Relaxed crystal structures

KPrSe2 (R-3m), relaxed in r2SCAN+rVV10:
{"group": "R-3m", "cell": {"a": 4.35, "c": 22.72}, "sites": [["K", "3a", 0, 0, 0], ["Pr", "3b", 0, 0, 0.5], ["Se", "6c", 0, 0, 0.2387]]}

YAuS2 (R-3m), relaxed in r2SCAN+rVV10:
{"group": "R-3m", "cell": {"a": 4.061, "c": 22.083}, "sites": [["Au", "3a", 0, 0, 0], ["Y", "3b", 0, 0, 0.5], ["S", "6c", 0, 0, 0.1032]]}

TlAcS2 (R-3m), relaxed in r2SCAN+rVV10:
{"group": "R-3m", "cell": {"a": 4.411, "c": 21.968}, "sites": [["Tl", "3a", 0, 0, 0], ["Ac", "3b", 0, 0, 0.5], ["S", "6c", 0, 0, 0.2383]]}

CaCdS2 (R-3m), relaxed in r2SCAN+rVV10:
{"group": "R-3m", "cell": {"a": 3.951, "c": 18.961}, "sites": [["Cd", "3a", 0, 0, 0], ["Ca", "3b", 0, 0, 0.5], ["S", "6c", 0, 0, 0.2533]]}

LuAgS2 (R-3m), relaxed in r2SCAN:
{"group": "R-3m", "cell": {"a": 3.915, "c": 18.777}, "sites": [["Ag", "3a", 0, 0, 0], ["Lu", "3b", 0, 0, 0.5], ["S", "6c", 0, 0, 0.2448]]}

SrSnS2 (R-3m), relaxed in r2SCAN:
{"group": "R-3m", "cell": {"a": 4.214, "c": 20.687}, "sites": [["Sn", "3a", 0, 0, 0], ["Sr", "3b", 0, 0, 0.5], ["S", "6c", 0, 0, 0.251]]}
